Relaxed structures: Pnma Sn2S3(001) on C2 BaTi2O5(10-1)

2 cells of Sn2S3(001) on 1 of BaTi2O5(10-1), with [010] along [010]; the film is strained by +4.3% and −3.0% in the plane and −0.6% along its normal. The learned potential PET-MAD placed the film on the substrate, for up to three pairs of terminations. DFT then relaxed up to 6 Å on each side of the interface, with the rest of the substrate held and the rest of the film rigid, and the same atoms of each slab alone.

The interface (15 Ba, 75 O, 48 S, 32 Sn and 30 Ti atoms), relaxed in r2SCAN+rVV10:
200
Lattice="3.9172 0 0 0 17.3775 0 0 0 64" pbc="T T F"
O 0.073 0.146 6.681
O 2.093 15.557 7.5
O 1.999 10.411 7.603
Ti 0.028 1.39 7.928
Ti 3.818 15.978 7.857
O 1.991 1.862 7.959
O 1.991 7.493 8.155
Ba 1.997 12.821 8.165
Ti 1.998 9.161 8.767
O 3.871 0.004 9.129
O 0.033 3.143 9.107
O 0.096 14.669 9.238
Ba 0.021 6.356 9.325
O 0.037 9.169 9.396
Ti 1.982 3.021 9.607
O 0.049 11.978 9.62
O 2.007 4.58 10.643
Ti 0.074 10.519 10.741
O 1.998 10.141 10.765
Ba 1.938 16.492 10.772
O 1.97 1.849 10.853
Ti 3.847 13.428 10.933
O 2.047 13.602 10.883
O 1.989 7.333 11.036
O 0.065 5.65 12.247
Ti 1.854 5.734 12.234
O 0.035 11.919 12.159
O 0.014 0.026 12.338
Ti 2.014 8.616 12.32
O 0.042 9.119 12.329
O 0.069 14.714 12.414
Ba 3.914 2.747 12.517
O 1.989 7.284 13.525
Ti 0.032 16.192 13.559
O 1.993 10.225 13.688
O 2.002 4.535 13.805
Ba 1.969 13.223 13.805
O 1.993 16.222 13.923
O 1.989 1.785 14.085
Ti 0.032 10.255 14.052
Ba 0.003 6.37 15.137
O 0.051 11.76 15.174
Ti 2.005 0.435 15.281
Ti 1.871 3.337 15.327
O 0.022 9.047 15.289
O 0.038 17.337 15.267
O 0.059 3.386 15.361
O 0.028 14.571 15.412
O 1.987 1.675 16.651
O 2.018 12.861 16.702
Ti 3.829 12.91 16.737
O 1.981 7.199 16.774
Ti 0.046 15.811 16.783
O 1.997 16.287 16.796
O 2.009 4.486 16.889
Ba 1.961 9.876 16.926
Ti 1.99 5.991 18.012
O 0.03 14.461 17.978
O 0.035 0.025 18.14
Ba 0.01 3.023 18.258
O 0.044 11.712 18.258
O 0.035 6.021 18.376
Ti 1.99 0.055 18.505
O 0.03 8.962 18.538
O 2.009 1.56 19.627
Ba 1.961 13.547 19.59
O 1.997 7.136 19.72
Ti 0.046 7.613 19.733
O 1.981 16.224 19.742
Ti 3.829 10.514 19.78
O 2.018 10.563 19.814
O 1.987 4.371 19.865
O 0.028 8.853 21.104
O 0.059 2.66 21.155
Ti 1.871 2.709 21.189
Ti 2.005 5.611 21.236
O 0.038 6.087 21.249
O 0.022 14.377 21.227
O 0.051 11.664 21.342
Ba 0.003 17.053 21.379
O 1.989 4.261 22.431
Ti 0.032 13.168 22.464
O 1.993 7.202 22.593
O 2.002 1.512 22.711
Ba 1.969 10.2 22.711
O 1.993 13.199 22.829
Ti 0.032 7.232 22.957
O 1.989 16.139 22.991
Ba 0.006 3.319 24.003
O 0.053 8.723 24.084
O 0.019 6.014 24.174
O 0.04 14.302 24.179
Ti 2.007 14.787 24.193
Ti 1.87 0.304 24.255
O 0.07 0.386 24.274
O 0.028 11.525 24.355
O 1.992 16.066 25.506
O 1.983 4.158 25.637
O 2.026 9.834 25.614
Ti 3.816 9.941 25.607
O 1.999 13.264 25.734
Ba 1.953 6.881 25.758
Ti 0.058 12.825 25.751
O 2.014 1.422 25.887
Ti 1.998 3.011 26.904
O 0.039 11.42 26.915
O 0.049 8.673 27.144
O 0.038 14.298 27.059
Ba 0.024 17.182 27.114
O 0.049 2.907 27.358
O 0.012 5.894 27.355
Ti 1.998 14.28 27.599
O 1.992 15.928 28.442
O 2.01 4.133 28.548
Ba 1.974 10.578 28.531
Ti 0.054 4.579 28.578
Ti 3.804 7.435 28.551
O 2.011 7.505 28.655
O 1.996 13.099 28.795
O 0.1 5.845 29.877
S 0.03 0.407 30.335
S 0.092 8.901 30.577
Sn 1.989 15.953 30.625
Sn 1.731 6.844 31.29
S 1.98 3.095 31.942
S 1.98 11.631 31.969
Sn 0.028 1.398 32.669
Sn 0.008 10.102 32.903
S 0.031 14.544 33.337
S 0.038 5.811 33.406
S 1.987 17.319 33.418
S 1.969 8.612 33.65
Sn 1.989 13.069 34.124
Sn 1.968 4.217 34.207
S 0.019 2.669 34.941
S 0.024 11.481 34.99
Sn 0.036 7.149 35.76
Sn 0.036 15.838 35.76
S 1.997 5.459 36.379
S 1.997 14.147 36.379
S 1.998 1.111 37.494
S 1.998 9.799 37.494
Sn 0.039 2.801 38.109
Sn 0.039 11.49 38.109
S 0.04 7.087 38.935
S 0.04 15.776 38.935
Sn 2 8.686 39.718
Sn 2 17.375 39.718
S 1.992 4.317 40.365
S 1.992 13.005 40.365
S 0.042 1.516 40.501
S 0.042 10.205 40.501
Sn 0.035 5.835 41.149
Sn 0.035 14.524 41.149
S 1.995 7.43 41.933
S 1.995 16.119 41.933
Sn 1.996 3.042 42.763
Sn 1.996 11.73 42.763
S 0.036 4.734 43.382
S 0.036 13.423 43.382
S 0.035 0.383 44.49
S 0.035 9.072 44.49
Sn 1.994 7.386 45.119
Sn 1.994 16.075 45.119
S 1.994 3.095 45.95
S 1.994 11.784 45.95
Sn 0.032 1.49 46.722
Sn 0.032 10.179 46.722
S 0.04 5.875 47.374
S 0.04 14.564 47.374
S 1.991 8.665 47.513
S 1.991 17.354 47.513
Sn 1.996 4.357 48.16
Sn 1.996 13.046 48.16
S 0.037 2.755 48.929
S 0.037 11.443 48.929
Sn 0.036 7.149 49.774
Sn 0.036 15.838 49.774
S 1.997 5.459 50.393
S 1.997 14.147 50.393
S 1.998 1.111 51.508
S 1.998 9.799 51.508
Sn 0.039 2.801 52.123
Sn 0.039 11.49 52.123
S 0.037 7.055 52.957
S 0.037 15.744 52.957
Sn 1.999 8.654 53.727
Sn 1.999 17.343 53.727
S 1.999 4.32 54.408
S 1.999 13.008 54.408
S 0.037 1.502 54.481
S 0.037 10.191 54.481
Sn 0.041 5.888 55.214
Sn 0.041 14.577 55.214
S 1.999 7.478 55.96
S 1.999 16.166 55.96
Sn 2.002 3.017 56.676
Sn 2.002 11.706 56.676
S 0.04 4.67 57.378
S 0.04 13.358 57.378

The strained slab of Pnma Sn2S3(001) alone (48 S and 32 Sn atoms), relaxed in r2SCAN+rVV10:
80
Lattice="3.9172 0 0 0 17.3775 0 0 0 40.32" pbc="T T F"
S 0.043 0.307 6.718
S 0.044 8.998 6.718
Sn 2.003 7.345 7.434
Sn 2.002 16.032 7.434
S 2.001 3.122 8.144
S 2.002 11.812 8.143
Sn 0.042 1.525 8.882
Sn 0.044 10.216 8.882
S 0.043 5.857 9.603
S 0.044 14.546 9.603
S 2.002 8.659 9.696
S 2.001 17.346 9.696
Sn 2.001 4.316 10.375
Sn 2.002 13.005 10.375
S 0.043 2.713 11.139
S 0.044 11.402 11.14
Sn 0.039 7.143 11.978
Sn 0.039 15.832 11.978
S 2 5.453 12.597
S 2 14.142 12.597
S 2.001 1.105 13.712
S 2.001 9.794 13.712
Sn 0.042 2.795 14.327
Sn 0.042 11.484 14.327
S 0.043 7.081 15.153
S 0.043 15.77 15.153
Sn 2.003 8.68 15.936
Sn 2.003 17.369 15.936
S 1.995 4.311 16.584
S 1.995 13 16.584
S 0.044 1.51 16.719
S 0.044 10.199 16.719
Sn 0.038 5.829 17.367
Sn 0.038 14.518 17.367
S 1.998 7.425 18.152
S 1.998 16.113 18.152
Sn 1.999 3.036 18.982
Sn 1.999 11.725 18.982
S 0.039 4.728 19.6
S 0.039 13.417 19.6
S 0.038 0.377 20.708
S 0.038 9.066 20.708
Sn 1.997 7.38 21.337
Sn 1.997 16.069 21.337
S 1.997 3.09 22.168
S 1.997 11.778 22.168
Sn 0.035 1.485 22.94
Sn 0.035 10.174 22.94
S 0.043 5.87 23.592
S 0.043 14.558 23.592
S 1.994 8.659 23.731
S 1.994 17.348 23.731
Sn 1.999 4.351 24.379
Sn 1.999 13.04 24.379
S 0.04 2.749 25.148
S 0.04 11.438 25.148
Sn 0.039 7.143 25.992
Sn 0.039 15.832 25.992
S 2 5.453 26.611
S 2 14.142 26.611
S 2.001 1.105 27.726
S 2.001 9.794 27.726
Sn 0.042 2.795 28.341
Sn 0.042 11.484 28.341
S 0.04 7.05 29.175
S 0.04 15.738 29.175
Sn 2.002 8.649 29.945
Sn 2.002 17.337 29.945
S 2.002 4.314 30.626
S 2.002 13.003 30.626
S 0.041 1.497 30.699
S 0.041 10.185 30.699
Sn 0.044 5.883 31.432
Sn 0.044 14.571 31.432
S 2.002 7.472 32.178
S 2.002 16.161 32.178
Sn 2.005 3.012 32.894
Sn 2.005 11.7 32.894
S 0.043 4.664 33.596
S 0.043 13.353 33.596

The interface (15 Ba, 75 O, 48 S, 32 Sn and 30 Ti atoms), relaxed in r2SCAN+rVV10:
200
Lattice="3.9172 0 0 0 17.3775 0 0 0 64.8" pbc="T T F"
O 0.098 6.058 6.703
O 0.053 0.104 6.975
Ti 1.947 6.056 7.142
O 2.076 15.549 7.836
O 1.993 10.419 8
Ti 3.826 16.033 8.118
Ti 0.029 1.427 8.236
O 1.986 1.82 8.218
O 1.99 4.814 8.348
O 1.995 7.51 8.276
Ba 1.979 12.902 8.541
Ti 1.995 9.185 9.136
O 3.883 0.011 9.414
O 0.028 3.038 9.439
O 0.077 14.66 9.611
O 0.035 9.151 9.692
Ti 1.986 3.111 9.806
Ba 0.007 6.177 9.823
O 0.035 11.989 9.943
O 1.995 10.161 11.045
Ba 1.947 16.588 11.049
O 1.975 1.896 11.063
O 2.011 4.546 11.088
Ti 0.054 10.58 11.106
Ti 3.84 13.51 11.214
O 2.032 13.584 11.214
O 1.985 7.373 11.322
O 0.028 11.876 12.503
O 0.022 0.022 12.626
O 0.059 5.683 12.553
Ti 1.871 5.732 12.588
Ti 2.005 8.634 12.634
O 0.038 9.11 12.648
O 0.051 14.687 12.741
Ba 0.003 2.699 12.778
O 1.989 7.284 13.829
Ti 0.032 16.192 13.863
O 1.993 10.225 13.992
O 2.002 4.535 14.11
Ba 1.969 13.223 14.11
O 1.993 16.222 14.227
O 1.989 1.785 14.39
Ti 0.032 10.255 14.356
Ba 0.003 6.37 15.441
O 0.051 11.76 15.478
Ti 2.005 0.435 15.585
Ti 1.871 3.337 15.631
O 0.022 9.047 15.594
O 0.038 17.337 15.571
O 0.059 3.386 15.665
O 0.028 14.571 15.716
O 1.987 1.675 16.956
O 2.018 12.861 17.006
Ti 3.829 12.91 17.041
O 1.981 7.199 17.078
Ti 0.046 15.811 17.087
O 1.997 16.287 17.101
O 2.009 4.486 17.194
Ba 1.961 9.876 17.231
Ti 1.99 5.991 18.316
O 0.03 14.461 18.282
O 0.035 0.025 18.445
Ba 0.01 3.023 18.562
O 0.044 11.712 18.562
O 0.035 6.021 18.68
Ti 1.99 0.055 18.809
O 0.03 8.962 18.842
O 2.009 1.56 19.931
Ba 1.961 13.547 19.894
O 1.997 7.136 20.024
Ti 0.046 7.613 20.038
O 1.981 16.224 20.046
Ti 3.829 10.514 20.084
O 2.018 10.563 20.118
O 1.987 4.371 20.169
O 0.028 8.853 21.409
O 0.059 2.66 21.459
Ti 1.871 2.709 21.494
Ti 2.005 5.611 21.54
O 0.022 14.377 21.531
O 0.038 6.087 21.553
O 0.051 11.664 21.646
Ba 0.003 17.053 21.683
O 1.989 4.261 22.735
Ti 0.032 13.168 22.769
O 1.993 7.202 22.898
O 2.002 1.512 23.015
Ba 1.969 10.2 23.015
O 1.993 13.199 23.133
Ti 0.032 7.232 23.262
O 1.989 16.139 23.295
Ba 0.006 3.384 24.268
O 0.036 8.785 24.281
Ti 1.864 0.27 24.515
O 0.035 14.341 24.461
Ti 2.004 14.75 24.478
O 0.065 0.381 24.573
O 0.027 6.103 24.591
O 0.031 11.625 24.562
O 1.985 16.037 25.806
Ti 3.874 9.819 25.902
O 2.001 9.877 25.855
O 1.979 4.156 25.967
Ti 0.037 12.772 25.969
O 1.991 13.264 25.987
O 2.005 1.368 26.181
Ba 1.972 6.824 26.438
Ti 1.986 2.916 27.141
O 0.025 11.42 27.186
O 0.033 8.692 27.314
O 0.028 14.331 27.322
Ba 0.018 17.107 27.38
O 0.029 2.798 27.571
Ti 1.985 14.367 27.788
O 0.026 5.672 28.268
Ba 1.966 10.447 28.584
O 1.984 15.895 28.642
O 1.987 3.735 28.946
Ti 0.028 4.139 28.958
O 1.983 13.094 29.062
Sn 1.98 13.715 31.037
S 0.021 11.864 31.124
S 0.025 3.936 31.443
Sn 1.984 5.585 32.266
S 1.983 0.856 32.642
S 1.982 9.442 32.78
Sn 0.024 2.354 33.508
Sn 0.023 11.163 33.511
S 0.024 15.377 34.094
S 0.024 6.728 34.207
S 1.981 12.635 34.204
S 1.983 3.93 34.306
Sn 1.983 16.842 34.873
Sn 1.982 8.348 35.009
S 0.025 1.113 35.681
S 0.024 9.874 35.768
Sn 0.021 5.392 36.529
Sn 0.021 14.081 36.529
S 1.982 7.083 37.148
S 1.982 15.771 37.148
S 1.983 2.742 38.263
S 1.983 11.431 38.263
Sn 0.024 1.052 38.878
Sn 0.024 9.74 38.878
S 0.024 5.454 39.704
S 0.024 14.143 39.704
Sn 1.984 3.855 40.487
Sn 1.984 12.544 40.487
S 1.977 8.224 41.134
S 1.977 16.913 41.134
S 0.026 2.336 41.27
S 0.026 11.025 41.27
Sn 0.02 6.706 41.918
Sn 0.02 15.395 41.918
S 1.98 5.111 42.702
S 1.98 13.8 42.702
Sn 1.981 0.811 43.532
Sn 1.981 9.499 43.532
S 0.021 7.807 44.151
S 0.021 16.496 44.151
S 0.02 3.47 45.258
S 0.02 12.158 45.258
Sn 1.978 5.155 45.888
Sn 1.978 13.844 45.888
S 1.978 0.757 46.718
S 1.978 9.446 46.718
Sn 0.017 2.362 47.491
Sn 0.017 11.051 47.491
S 0.025 6.666 48.143
S 0.025 15.355 48.143
S 1.976 3.876 48.282
S 1.976 12.565 48.282
Sn 1.981 8.184 48.929
Sn 1.981 16.873 48.929
S 0.022 1.098 49.698
S 0.022 9.787 49.698
Sn 0.021 5.392 50.543
Sn 0.021 14.081 50.543
S 1.982 7.083 51.161
S 1.982 15.771 51.161
S 1.983 2.742 52.276
S 1.983 11.431 52.276
Sn 0.024 1.052 52.892
Sn 0.024 9.74 52.892
S 0.021 5.486 53.726
S 0.021 14.175 53.726
Sn 1.984 3.887 54.496
Sn 1.984 12.576 54.496
S 0.022 2.35 55.25
S 1.984 8.221 55.177
S 0.022 11.039 55.25
S 1.984 16.91 55.177
Sn 0.026 6.653 55.983
Sn 0.026 15.342 55.983
S 1.984 5.064 56.729
S 1.984 13.752 56.729
Sn 1.986 0.835 57.445
Sn 1.986 9.524 57.445
S 0.024 7.872 58.147
S 0.024 16.56 58.147

The interface (15 Ba, 75 O, 48 S, 32 Sn and 30 Ti atoms), relaxed in r2SCAN+rVV10:
200
Lattice="3.9172 0 0 0 17.3775 0 0 0 64" pbc="T T F"
O 0.03 3.427 7.018
O 0.038 12.363 6.982
Ti 1.995 12.001 7.231
O 0.03 0.455 7.513
Ba 0.008 5.756 7.668
Ti 0.034 2.125 8.147
O 1.989 10.566 8.064
O 1.995 13.441 8.423
Ba 1.982 16.753 8.686
O 1.991 2.061 8.755
O 1.995 7.57 8.924
Ti 0.035 13.365 8.947
O 1.985 4.86 9.04
Ba 0.012 9.345 9.874
O 0.053 14.831 9.944
O 0.027 12.117 10.1
O 0.035 2.97 10.173
Ti 2.007 3.447 10.201
Ti 1.905 6.406 10.314
O 0.028 0.16 10.424
O 0.045 6.39 10.382
O 1.99 4.621 11.633
O 1.984 10.168 11.616
O 2.028 15.816 11.597
Ti 3.81 16.001 11.649
Ti 0.055 1.494 11.682
O 1.996 1.895 11.713
O 2 7.479 11.921
Ba 1.963 12.906 11.918
O 0.03 0.107 12.893
Ti 1.99 9.014 12.926
O 0.035 3.047 13.055
Ba 0.01 6.046 13.173
O 0.044 14.735 13.173
O 0.035 9.044 13.29
Ti 1.99 3.078 13.419
O 0.03 11.985 13.453
O 2.009 4.583 14.541
Ba 1.961 16.57 14.504
O 1.997 10.159 14.634
Ti 0.046 10.636 14.648
O 1.981 1.869 14.657
Ti 3.829 13.537 14.694
O 2.018 13.586 14.729
O 1.987 7.394 14.779
O 0.028 11.876 16.019
O 0.022 0.022 16.142
O 0.059 5.683 16.07
Ti 1.871 5.732 16.104
Ti 2.005 8.634 16.15
O 0.038 9.11 16.164
Ba 0.003 2.699 16.294
O 0.051 14.687 16.257
O 1.989 7.284 17.346
Ti 0.032 16.192 17.379
O 1.993 10.225 17.508
O 2.002 4.535 17.625
Ba 1.969 13.223 17.625
O 1.993 16.222 17.743
O 1.989 1.785 17.906
Ti 0.032 10.255 17.872
Ba 0.003 6.37 18.957
O 0.051 11.76 18.994
Ti 2.005 0.435 19.101
Ti 1.871 3.337 19.147
O 0.022 9.047 19.11
O 0.038 17.337 19.087
O 0.059 3.386 19.182
O 0.028 14.571 19.232
O 1.987 1.675 20.472
O 2.018 12.861 20.522
O 1.981 7.199 20.594
Ti 3.829 12.91 20.557
Ti 0.046 15.811 20.603
O 1.997 16.287 20.617
O 2.009 4.486 20.71
Ba 1.961 9.876 20.747
Ti 1.99 5.991 21.832
O 0.03 14.461 21.798
O 0.035 0.025 21.961
Ba 0.01 3.023 22.078
O 0.044 11.712 22.078
O 0.035 6.021 22.196
Ti 1.99 0.055 22.325
O 0.03 8.962 22.358
O 2.009 1.56 23.447
Ba 1.961 13.547 23.41
O 1.997 7.136 23.54
Ti 0.046 7.613 23.554
O 2.022 10.545 23.611
Ti 3.829 10.514 23.6
O 1.981 16.224 23.562
O 1.999 4.374 23.715
O 0.029 8.856 24.899
O 0.076 2.675 24.971
Ti 1.884 2.729 24.991
Ti 2.011 5.641 25.086
O 0.042 6.093 25.121
O 0.049 11.709 25.103
O 0.014 14.35 25.113
Ba 3.908 17.043 25.149
O 1.995 4.269 26.276
O 2 7.165 26.429
Ba 1.962 10.147 26.398
Ti 0.03 13.146 26.376
O 2.038 1.576 26.546
O 1.983 13.241 26.742
O 1.933 16.202 26.78
Ti 0.041 7.213 26.892
Ba 0.018 3.31 27.739
O 0.05 8.759 27.843
O 0.016 11.485 27.858
O 0.014 14.482 27.947
Ti 1.873 0.201 28.005
Ti 2.046 14.754 27.996
O 0.1 0.608 28.216
O 0.038 6.005 28.163
Ti 3.851 10.233 29.073
O 2.032 16.195 29.247
O 2.043 10.07 29.297
S 1.994 4.551 30.132
Sn 0.037 6.376 30.287
S 1.995 13.5 30.299
Sn 0.028 15.28 30.933
S 0.042 1.928 31.646
S 0.061 10.714 31.633
Sn 2.001 3.571 32.464
Sn 2.013 12.268 32.479
S 2.006 7.811 33.011
S 0.043 5.092 33.116
S 2.004 16.527 33.078
S 0.049 13.726 33.297
Sn 0.048 9.275 33.819
Sn 0.043 0.692 33.858
S 2.008 10.895 34.603
S 2.002 2.265 34.653
Sn 2.003 6.512 35.446
Sn 2.003 15.201 35.446
S 0.047 8.203 36.065
S 0.047 16.891 36.065
S 0.048 3.862 37.18
S 0.048 12.551 37.18
Sn 2.006 2.172 37.795
Sn 2.006 10.86 37.795
S 2.007 6.574 38.621
S 2.007 15.263 38.621
Sn 0.05 4.975 39.404
Sn 0.05 13.664 39.404
S 0.042 0.656 40.051
S 0.042 9.344 40.051
S 2.009 3.456 40.187
S 2.009 12.145 40.187
Sn 2.002 7.826 40.835
Sn 2.002 16.515 40.835
S 0.045 6.231 41.62
S 0.045 14.92 41.62
Sn 0.046 1.931 42.449
Sn 0.046 10.62 42.449
S 2.003 0.238 43.068
S 2.003 8.927 43.068
S 2.002 4.59 44.176
S 2.002 13.278 44.176
Sn 0.044 6.275 44.805
Sn 0.044 14.964 44.805
S 0.044 1.877 45.636
S 0.044 10.566 45.636
Sn 1.999 3.482 46.408
Sn 1.999 12.171 46.408
S 2.007 7.786 47.06
S 2.007 16.475 47.06
S 0.041 4.996 47.199
S 0.041 13.685 47.199
Sn 0.046 0.616 47.846
Sn 0.046 9.304 47.846
S 2.005 2.218 48.616
S 2.005 10.907 48.616
Sn 2.003 6.512 49.46
Sn 2.003 15.201 49.46
S 0.047 8.203 50.079
S 0.047 16.891 50.079
S 0.048 3.862 51.194
S 0.048 12.551 51.194
Sn 2.006 2.172 51.809
Sn 2.006 10.86 51.809
S 2.004 6.606 52.643
S 2.004 15.295 52.643
Sn 0.049 5.007 53.413
Sn 0.049 13.696 53.413
S 0.05 0.653 54.094
S 0.05 9.341 54.094
S 2.005 3.47 54.167
S 2.005 12.159 54.167
Sn 2.008 7.773 54.9
Sn 2.008 16.462 54.9
S 0.049 6.184 55.646
S 0.049 14.872 55.646
Sn 0.052 1.955 56.362
Sn 0.052 10.644 56.362
S 2.007 0.303 57.064
S 2.007 8.992 57.064
